Relaxed structures from a DFT study of Ag on Al's site at the intrinsic stacking fault on (111) in Al (Fm-3m)

They can include metastable forms, forms that only their symmetry keeps from distorting, and reference structures, such as a clean host or a free molecule. Many lattices were held, and may come from another functional. Learned potentials proposed many of the starting structures, and made any amorphous part.

The perfect crystal (Al), relaxed in r2SCAN with the lattice free:
{"group": "Fm-3m", "cell": {"a": 3.989}, "sites": [["Al", "4a", 0, 0, 0]]}

A periodic cell with the fault and no guest (Al), relaxed in r2SCAN:
{"group": "P-3m1", "cell": {"a": 2.821, "c": 25.387}, "sites": [["Al", "1a", 0, 0, 0], ["Al", "2c", 0, 0, 0.2723], ["Al", "2d", "1/3", "2/3", 0.1815], ["Al", "2d", "1/3", "2/3", 0.454], ["Al", "2d", "1/3", "2/3", 0.6372], ["Al", "2d", "1/3", "2/3", 0.9092]]}

A periodic cell with the fault and a point defect at one site (1 Ag and 131 Al atoms), relaxed in r2SCAN:
132
Lattice="8.4618 -4.8854 0 0 9.7708 0 0 0 25.3872" pbc="T T T"
Al 5.641 -3.256 2.279
Al 8.459 -3.255 2.279
Al 4.233 -0.815 2.28
Al 7.051 -0.814 2.279
Al 2.823 1.63 2.279
Al 5.642 1.629 2.279
Al 1.41 4.073 2.28
Al 4.232 4.071 2.279
Al 7.05 4.07 2.28
Al 0.001 6.513 2.279
Al 2.82 6.513 2.279
Al 1.41 8.954 2.279
Al 5.638 -1.627 4.582
Al 8.461 -1.625 4.582
Al 1.41 0.814 4.585
Al 4.234 0.814 4.582
Al 7.051 0.814 4.582
Al 2.822 3.26 4.582
Al 5.644 3.259 4.582
Al 8.46 3.254 4.582
Al 1.41 5.696 4.582
Al 4.231 5.7 4.582
Al 7.048 5.699 4.582
Al 2.823 8.14 4.582
Al 7.045 -2.439 6.883
Al 2.823 -0.001 6.895
Al 5.64 0.003 6.893
Al 8.46 -0.002 6.893
Al 1.41 2.445 6.895
Al 4.237 2.446 6.883
Al 7.054 2.442 6.893
Al 2.822 4.883 6.893
Al 5.642 4.888 6.893
Al 8.46 4.884 6.895
Al 1.41 7.321 6.883
Al 4.228 7.328 6.893
Al 5.644 -3.257 9.196
Al 8.452 -3.251 9.177
Al 4.236 -0.817 9.193
Al 7.053 -0.817 9.196
Al 2.83 1.634 9.177
Al 5.638 1.628 9.196
Al 1.41 4.077 9.193
Al 4.229 4.069 9.196
Al 7.046 4.068 9.193
Al 0.001 6.517 9.196
Al 2.819 6.517 9.196
Al 1.41 8.946 9.177
Al 5.638 -1.627 11.508
Al 8.456 -1.618 11.507
Ag 1.41 0.814 11.456
Al 4.242 0.814 11.507
Al 7.051 0.814 11.509
Al 8.456 3.247 11.507
Al 2.826 3.267 11.507
Al 5.644 3.259 11.508
Al 1.41 5.696 11.508
Al 4.231 5.7 11.509
Al 7.04 5.7 11.507
Al 2.827 8.132 11.507
Al 5.642 -3.258 13.831
Al 8.458 -3.255 13.841
Al 4.231 -0.814 13.836
Al 7.052 -0.815 13.831
Al 2.824 1.631 13.841
Al 5.64 1.628 13.831
Al 1.41 4.072 13.836
Al 4.23 4.071 13.831
Al 7.051 4.071 13.836
Al 0 6.515 13.831
Al 2.821 6.515 13.831
Al 1.41 8.952 13.841
Al 5.643 -1.63 16.145
Al 1.41 0.814 16.139
Al 7.051 0.814 16.147
Al 5.639 3.256 16.145
Al 1.41 5.702 16.145
Al 4.231 5.7 16.147
Al 8.461 -1.625 16.152
Al 4.234 0.813 16.152
Al 2.822 3.26 16.152
Al 8.459 3.254 16.152
Al 7.048 5.699 16.152
Al 2.823 8.14 16.152
Al 4.233 -2.443 18.448
Al 7.049 -2.441 18.449
Al 5.643 -0.001 18.448
Al 4.233 2.444 18.449
Al 7.05 2.442 18.448
Al 0 4.887 18.448
Al 2.82 4.887 18.448
Al 5.64 4.884 18.448
Al 1.41 7.325 18.449
Al 2.823 -0.001 18.45
Al 1.41 2.446 18.45
Al 8.459 4.884 18.45
Al 5.641 -3.257 20.755
Al 8.459 -3.255 20.755
Al 4.232 -0.815 20.754
Al 7.051 -0.814 20.755
Al 2.824 1.63 20.755
Al 5.642 1.629 20.755
Al 1.41 4.072 20.754
Al 4.231 4.071 20.755
Al 7.05 4.071 20.754
Al 0 6.514 20.755
Al 2.821 6.514 20.755
Al 1.41 8.953 20.755
Al 2.822 -1.63 23.057
Al 5.641 -1.628 23.057
Al 1.41 0.814 23.058
Al 4.233 0.814 23.057
Al 7.051 0.814 23.058
Al 0 3.259 23.057
Al 2.821 3.259 23.057
Al 5.642 3.257 23.057
Al 8.461 3.256 23.057
Al 1.41 5.699 23.057
Al 4.231 5.7 23.058
Al 7.05 5.699 23.057
Al 4.231 -2.442 25.363
Al 7.052 -2.443 25.361
Al 2.823 -0.002 25.36
Al 5.64 -0.001 25.363
Al 1.41 2.446 25.36
Al 4.23 2.442 25.361
Al 7.051 2.444 25.363
Al 0.001 4.885 25.363
Al 2.82 4.885 25.363
Al 5.642 4.885 25.363
Al 8.459 4.884 25.36
Al 1.41 7.329 25.361

A periodic cell with the fault and a point defect at one site (1 Ag and 131 Al atoms), relaxed in r2SCAN:
132
Lattice="8.4618 -4.8854 0 0 9.7708 0 0 0 25.3872" pbc="T T T"
Al 5.641 -3.257 2.275
Al 8.459 -3.257 2.277
Al 4.233 -0.817 2.277
Al 7.049 -0.813 2.276
Al 2.821 1.628 2.282
Al 5.644 1.628 2.277
Al 1.409 4.074 2.277
Al 4.232 4.074 2.277
Al 7.054 4.073 2.276
Al 0 6.514 2.275
Al 2.821 6.511 2.276
Al 1.409 8.954 2.277
Al 7.052 -4.07 4.584
Al 5.64 -1.629 4.584
Al 8.458 -1.626 4.576
Al 1.408 0.813 4.588
Al 4.233 0.813 4.588
Al 7.051 0.815 4.584
Al 2.821 3.259 4.588
Al 5.645 3.259 4.576
Al 1.409 5.699 4.584
Al 4.232 5.699 4.584
Al 0.001 8.142 4.584
Al 2.821 8.138 4.576
Al 4.23 -2.438 6.895
Al 7.056 -2.445 6.895
Al 2.821 -0.01 6.875
Al 5.648 -0.004 6.894
Al 1.401 2.448 6.875
Al 4.24 2.448 6.875
Al 7.047 2.441 6.895
Al 0.004 4.883 6.895
Al 2.821 4.894 6.894
Al 5.638 4.883 6.895
Al 8.455 4.881 6.894
Al 1.411 7.333 6.895
Ag 2.821 1.628 9.149
Al 5.641 -3.257 9.194
Al 8.455 -3.259 9.195
Al 4.236 -0.819 9.195
Al 7.055 -0.817 9.195
Al 5.648 1.627 9.195
Al 1.409 4.078 9.195
Al 4.233 4.078 9.195
Al 7.048 4.069 9.195
Al 0 6.514 9.194
Al 2.821 6.518 9.195
Al 1.405 8.952 9.195
Al 7.052 -4.07 11.506
Al 5.64 -1.628 11.506
Al 8.46 -1.627 11.512
Al 1.406 0.812 11.517
Al 4.236 0.812 11.517
Al 7.051 0.815 11.506
Al 2.821 3.262 11.517
Al 5.643 3.258 11.512
Al 1.41 5.698 11.506
Al 4.231 5.698 11.506
Al 0.001 8.143 11.506
Al 2.821 8.14 11.512
Al 5.641 -3.257 13.835
Al 8.458 -3.256 13.84
Al 4.232 -0.817 13.84
Al 7.051 -0.814 13.833
Al 2.821 1.628 13.826
Al 5.644 1.629 13.84
Al 1.408 4.074 13.84
Al 4.233 4.074 13.84
Al 7.052 4.071 13.833
Al 0 6.514 13.835
Al 2.821 6.514 13.833
Al 1.409 8.953 13.84
Al 5.642 -1.629 16.148
Al 7.052 0.814 16.148
Al 8.461 3.257 16.148
Al 1.41 5.701 16.148
Al 4.231 5.701 16.148
Al 7.051 5.699 16.148
Al 8.459 -1.627 16.15
Al 1.407 0.813 16.151
Al 4.234 0.813 16.151
Al 2.821 3.26 16.151
Al 5.644 3.258 16.15
Al 2.821 8.139 16.15
Al 4.231 -2.443 18.446
Al 7.051 -2.443 18.446
Al 2.821 -0.004 18.447
Al 5.642 -0.001 18.446
Al 1.407 2.444 18.447
Al 4.234 2.444 18.447
Al 7.052 2.443 18.446
Al 0 4.886 18.446
Al 2.821 4.887 18.446
Al 5.642 4.886 18.446
Al 8.461 4.885 18.446
Al 1.41 7.328 18.446
Al 5.641 -3.257 20.755
Al 8.46 -3.257 20.752
Al 4.232 -0.815 20.752
Al 7.051 -0.814 20.753
Al 2.821 1.628 20.754
Al 5.643 1.628 20.752
Al 1.41 4.073 20.752
Al 4.231 4.073 20.752
Al 7.051 4.071 20.753
Al 0 6.514 20.755
Al 2.821 6.514 20.753
Al 1.409 8.956 20.752
Al 7.052 -4.071 23.057
Al 2.821 -1.628 23.055
Al 5.641 -1.628 23.057
Al 1.408 0.813 23.054
Al 4.233 0.813 23.054
Al 7.051 0.814 23.057
Al 0.001 3.257 23.055
Al 2.821 3.26 23.054
Al 5.641 3.257 23.055
Al 1.411 5.699 23.057
Al 4.23 5.699 23.057
Al 0 8.143 23.057
Al 4.23 -2.443 25.361
Al 7.052 -2.442 25.361
Al 2.821 -0.003 25.36
Al 5.643 -0.001 25.362
Al 1.408 2.444 25.36
Al 4.233 2.444 25.36
Al 7.051 2.444 25.361
Al -0.001 4.885 25.361
Al 2.821 4.887 25.362
Al 5.642 4.885 25.361
Al 8.46 4.885 25.362
Al 1.411 7.328 25.361

A periodic cell with the fault and a point defect at one site (1 Ag and 131 Al atoms), relaxed in r2SCAN:
132
Lattice="8.4618 -4.8854 0 0 9.7708 0 0 0 25.3872" pbc="T T T"
Al 5.638 -3.255 2.273
Al 1.412 -0.815 2.287
Al 4.231 -0.813 2.279
Al 7.05 -0.815 2.279
Al 0 1.63 2.287
Al 2.824 1.631 2.273
Al 5.643 1.628 2.279
Al 1.411 4.07 2.279
Al 4.231 4.073 2.279
Al 7.05 4.07 2.287
Al 0 6.51 2.273
Al 2.819 6.513 2.279
Al 7.045 -4.067 4.576
Al 2.83 -1.634 4.585
Al 5.646 -1.631 4.587
Al 1.417 0.818 4.576
Al 4.226 0.811 4.587
Al 7.051 0.82 4.587
Al 0 3.268 4.585
Al 2.816 3.254 4.587
Al 5.632 3.252 4.585
Al 1.41 5.705 4.587
Al 4.236 5.697 4.587
Al 0 8.135 4.576
Al 4.232 -2.443 6.896
Al 7.048 -2.437 6.895
Ag 0 0 6.877
Al 2.827 0 6.895
Al 5.641 0 6.896
Al 1.414 2.448 6.895
Al 4.23 2.442 6.896
Al 7.048 2.437 6.895
Al 0 4.886 6.896
Al 2.821 4.885 6.896
Al 5.635 4.885 6.895
Al 1.414 7.322 6.895
Al 5.636 -3.254 9.196
Al 1.416 -0.817 9.2
Al 4.226 -0.813 9.193
Al 7.052 -0.819 9.193
Al 0 1.635 9.2
Al 2.825 1.631 9.196
Al 5.645 1.632 9.193
Al 1.409 4.066 9.193
Al 4.235 4.073 9.193
Al 7.046 4.068 9.2
Al 0 6.508 9.196
Al 2.817 6.517 9.193
Al 7.05 -4.071 11.504
Al 2.823 -1.63 11.513
Al 5.645 -1.627 11.508
Al 1.411 0.815 11.504
Al 4.23 0.811 11.508
Al 7.049 0.817 11.508
Al 0 3.26 11.513
Al 2.817 3.258 11.508
Al 5.639 3.255 11.513
Al 1.413 5.702 11.508
Al 4.232 5.696 11.508
Al 0 8.141 11.504
Al 5.639 -3.256 13.835
Al 1.414 -0.816 13.837
Al 4.232 -0.814 13.835
Al 7.051 -0.814 13.835
Al 0 1.633 13.837
Al 2.822 1.63 13.835
Al 5.641 1.628 13.835
Al 1.411 4.072 13.835
Al 4.23 4.072 13.835
Al 7.048 4.069 13.837
Al 0 6.512 13.835
Al 2.821 6.513 13.835
Al 7.048 -4.069 16.147
Al 2.822 -1.629 16.145
Al 5.64 -1.628 16.145
Al 1.413 0.816 16.147
Al 4.231 0.815 16.145
Al 7.052 0.813 16.145
Al 0 3.258 16.145
Al 2.821 3.257 16.145
Al 5.64 3.256 16.145
Al 1.41 5.699 16.145
Al 4.23 5.7 16.145
Al 0 8.139 16.147
Al 4.231 -2.443 18.444
Al 7.051 -2.441 18.443
Al 0 0 18.445
Al 2.822 -0.001 18.443
Al 5.641 0 18.445
Al 1.411 2.445 18.443
Al 4.231 2.443 18.444
Al 7.05 2.441 18.443
Al 0 4.885 18.444
Al 2.821 4.885 18.445
Al 5.639 4.885 18.443
Al 1.412 7.327 18.443
Al 5.642 -3.257 20.75
Al 1.413 -0.816 20.749
Al 0 1.631 20.749
Al 2.82 1.628 20.75
Al 7.049 4.07 20.749
Al 0 6.515 20.75
Al 4.23 -0.814 20.753
Al 7.052 -0.815 20.753
Al 5.642 1.63 20.753
Al 1.41 4.07 20.753
Al 4.232 4.071 20.753
Al 2.82 6.515 20.753
Al 7.049 -4.07 23.055
Al 2.823 -1.63 23.056
Al 5.641 -1.629 23.055
Al 1.413 0.816 23.055
Al 4.23 0.815 23.055
Al 7.052 0.814 23.055
Al 0 3.259 23.056
Al 2.821 3.256 23.055
Al 5.639 3.256 23.056
Al 1.409 5.7 23.055
Al 4.231 5.7 23.055
Al 0 8.139 23.055
Al 4.229 -2.441 25.358
Al 7.05 -2.44 25.361
Al 0 0 25.366
Al 2.823 0 25.361
Al 5.641 0 25.357
Al 1.411 2.445 25.361
Al 4.233 2.444 25.358
Al 7.05 2.44 25.361
Al 0 4.883 25.358
Al 2.821 4.885 25.357
Al 5.638 4.885 25.361
Al 1.412 7.326 25.361

A periodic cell with the fault and a point defect at one site (1 Ag and 131 Al atoms), relaxed in r2SCAN:
132
Lattice="8.4618 -4.8854 0 0 9.7708 0 0 0 25.3872" pbc="T T T"
Al 5.641 -3.257 2.281
Al 8.453 -3.257 2.28
Al 4.235 -0.822 2.28
Al 7.051 -0.814 2.281
Ag 2.821 1.628 2.282
Al 5.65 1.629 2.28
Al 1.406 4.079 2.28
Al 4.235 4.079 2.28
Al 7.051 4.071 2.281
Al 0 6.514 2.281
Al 2.821 6.514 2.281
Al 1.406 8.949 2.28
Al 7.055 -4.07 4.584
Al 5.639 -1.626 4.584
Al 8.456 -1.625 4.587
Al 1.403 0.81 4.595
Al 4.238 0.81 4.595
Al 7.048 0.815 4.584
Al 2.821 3.265 4.595
Al 5.647 3.26 4.587
Al 1.411 5.696 4.584
Al 4.23 5.696 4.584
Al 0.002 8.145 4.584
Al 2.821 8.136 4.587
Al 4.231 -2.442 6.896
Al 7.052 -2.443 6.896
Al 2.821 -0.001 6.891
Al 5.643 -0.001 6.901
Al 1.409 2.443 6.891
Al 4.232 2.443 6.891
Al 7.051 2.442 6.896
Al 0.001 4.886 6.896
Al 2.821 4.888 6.901
Al 5.641 4.886 6.896
Al 8.46 4.884 6.901
Al 1.41 7.329 6.896
Al 5.641 -3.257 9.198
Al 8.459 -3.257 9.196
Al 4.232 -0.817 9.196
Al 7.053 -0.815 9.197
Al 2.821 1.628 9.194
Al 5.644 1.629 9.196
Al 1.409 4.074 9.196
Al 4.233 4.074 9.196
Al 7.05 4.07 9.197
Al 0 6.514 9.198
Al 2.821 6.515 9.197
Al 1.409 8.954 9.196
Al 2.821 -1.629 11.507
Al 5.642 -1.628 11.508
Al 1.406 0.812 11.507
Al 4.235 0.812 11.507
Al 7.052 0.813 11.508
Al -0.001 3.257 11.507
Al 2.821 3.261 11.507
Al 5.642 3.257 11.507
Al 8.461 3.257 11.508
Al 1.411 5.7 11.508
Al 4.23 5.7 11.508
Al 7.051 5.699 11.508
Al 5.641 -3.257 13.833
Al 1.41 -0.815 13.831
Al 4.231 -0.815 13.831
Al 7.052 -0.814 13.832
Al 0 1.629 13.831
Al 2.821 1.628 13.833
Al 5.642 1.629 13.831
Al 1.41 4.071 13.831
Al 4.231 4.071 13.831
Al 7.051 4.071 13.832
Al 0 6.514 13.833
Al 2.821 6.514 13.832
Al 7.052 -4.072 16.145
Al 2.821 -1.628 16.143
Al 5.641 -1.627 16.145
Al 1.409 0.813 16.142
Al 4.233 0.813 16.142
Al 7.051 0.814 16.145
Al 0.001 3.256 16.143
Al 2.821 3.259 16.142
Al 5.64 3.256 16.143
Al 1.411 5.699 16.145
Al 4.23 5.699 16.145
Al 0 8.143 16.145
Al 4.23 -2.443 18.443
Al 7.052 -2.442 18.443
Al 2.821 -0.003 18.443
Al 5.644 -0.001 18.444
Al 1.408 2.444 18.443
Al 4.234 2.444 18.443
Al 7.051 2.443 18.443
Al 0 4.885 18.443
Al 2.821 4.888 18.444
Al 5.642 4.885 18.443
Al 8.459 4.884 18.444
Al 1.411 7.328 18.443
Al 5.641 -3.257 20.748
Al 7.051 -0.814 20.75
Al 7.052 4.072 20.75
Al 0 6.514 20.748
Al 2.821 6.513 20.75
Al 8.459 -3.258 20.751
Al 4.233 -0.816 20.751
Al 2.821 1.628 20.753
Al 5.644 1.628 20.751
Al 1.41 4.074 20.751
Al 4.231 4.074 20.751
Al 1.408 8.955 20.751
Al 7.052 -4.07 23.055
Al 5.64 -1.629 23.055
Al 8.46 -1.628 23.051
Al 1.41 0.814 23.061
Al 4.231 0.814 23.061
Al 7.051 0.815 23.055
Al 2.821 3.258 23.061
Al 5.643 3.258 23.051
Al 1.41 5.699 23.055
Al 4.231 5.699 23.055
Al 0.001 8.142 23.055
Al 2.821 8.141 23.051
Al 4.23 -2.439 25.362
Al 7.055 -2.444 25.362
Al 2.821 -0.007 25.353
Al 5.647 -0.003 25.36
Al 1.404 2.446 25.353
Al 4.237 2.446 25.353
Al 7.048 2.442 25.362
Al 0.002 4.883 25.362
Al 2.821 4.892 25.36
Al 5.639 4.883 25.362
Al 8.456 4.882 25.36
Al 1.411 7.331 25.362

A periodic cell with the fault and a point defect at one site (1 Ag and 131 Al atoms), relaxed in r2SCAN:
132
Lattice="8.4618 -4.8854 0 0 9.7708 0 0 0 25.3872" pbc="T T T"
Al 5.636 -3.254 2.284
Al 1.416 -0.818 2.292
Al 4.228 -0.813 2.281
Al 7.052 -0.818 2.281
Al 0 1.635 2.292
Al 2.826 1.632 2.284
Al 5.644 1.631 2.281
Al 1.409 4.068 2.281
Al 4.234 4.072 2.281
Al 7.046 4.068 2.292
Al 0 6.508 2.284
Al 2.818 6.516 2.281
Al 7.051 -4.071 4.582
Al 2.822 -1.629 4.591
Al 5.642 -1.629 4.587
Al 1.411 0.815 4.582
Al 4.231 0.814 4.587
Al 7.051 0.815 4.587
Al 0 3.259 4.591
Al 2.82 3.257 4.587
Al 5.64 3.256 4.591
Al 1.41 5.7 4.587
Al 4.231 5.699 4.587
Al 0 8.142 4.582
Al 4.232 -2.443 6.897
Al 7.05 -2.44 6.896
Al 0 0 6.894
Al 2.823 0 6.896
Al 5.641 0 6.898
Al 1.412 2.445 6.896
Al 4.23 2.442 6.897
Al 7.05 2.44 6.896
Al 0 4.887 6.897
Al 2.821 4.885 6.898
Al 5.638 4.886 6.896
Al 1.411 7.325 6.896
Al 5.639 -3.256 9.194
Al 1.414 -0.816 9.195
Al 4.231 -0.815 9.194
Al 7.052 -0.814 9.194
Al 0 1.632 9.195
Al 2.823 1.63 9.194
Al 5.64 1.629 9.194
Al 1.41 4.072 9.194
Al 4.231 4.07 9.194
Al 7.048 4.069 9.195
Al 0 6.512 9.194
Al 2.821 6.514 9.194
Al 7.05 -4.07 11.507
Al 2.82 -1.628 11.507
Al 5.641 -1.629 11.506
Al 1.412 0.815 11.507
Al 4.23 0.815 11.506
Al 7.052 0.814 11.506
Al 0 3.256 11.507
Al 2.821 3.256 11.506
Al 5.642 3.257 11.507
Al 1.41 5.7 11.506
Al 4.231 5.7 11.506
Al 0 8.141 11.507
Al 5.642 -3.257 13.831
Al 1.412 -0.815 13.83
Al 4.23 -0.815 13.832
Al 7.052 -0.814 13.832
Al 0 1.63 13.83
Al 2.82 1.628 13.831
Al 5.641 1.629 13.832
Al 1.41 4.071 13.832
Al 4.231 4.071 13.832
Al 7.05 4.07 13.83
Al 0 6.514 13.831
Al 2.821 6.514 13.832
Al 7.048 -4.069 16.143
Al 2.823 -1.63 16.144
Al 5.64 -1.629 16.144
Al 1.414 0.816 16.143
Al 4.231 0.815 16.144
Al 7.052 0.814 16.144
Al 0 3.259 16.144
Al 2.821 3.257 16.144
Al 5.639 3.256 16.144
Al 1.41 5.699 16.144
Al 4.231 5.7 16.144
Al 0 8.138 16.143
Al 4.23 -2.442 18.441
Al 7.05 -2.44 18.442
Al 0 0 18.444
Al 2.823 0 18.442
Al 5.641 0 18.44
Al 1.411 2.445 18.442
Al 4.232 2.443 18.441
Al 7.05 2.44 18.442
Al 0 4.884 18.441
Al 2.821 4.885 18.44
Al 5.638 4.885 18.442
Al 1.412 7.326 18.442
Al 5.64 -3.256 20.747
Al 2.822 1.629 20.747
Al 0 6.512 20.747
Al 1.411 -0.815 20.756
Al 4.231 -0.814 20.751
Al 7.051 -0.815 20.751
Al 0 1.629 20.756
Al 5.642 1.629 20.751
Al 1.41 4.071 20.751
Al 4.231 4.072 20.751
Al 7.051 4.071 20.756
Al 2.82 6.514 20.751
Al 7.046 -4.068 23.046
Al 1.416 0.818 23.046
Al 0 8.136 23.046
Al 2.826 -1.632 23.054
Al 5.644 -1.631 23.057
Al 4.228 0.813 23.057
Al 7.052 0.818 23.057
Al 0 3.263 23.054
Al 2.818 3.254 23.057
Al 5.636 3.254 23.054
Al 1.409 5.703 23.057
Al 4.234 5.699 23.057
Al 4.231 -2.443 25.363
Al 7.047 -2.436 25.363
Ag 0 0 25.363
Al 2.829 0 25.363
Al 5.641 0 25.363
Al 1.414 2.45 25.363
Al 4.231 2.443 25.363
Al 7.047 2.436 25.363
Al 0 4.885 25.363
Al 2.821 4.885 25.363
Al 5.633 4.885 25.363
Al 1.414 7.321 25.363
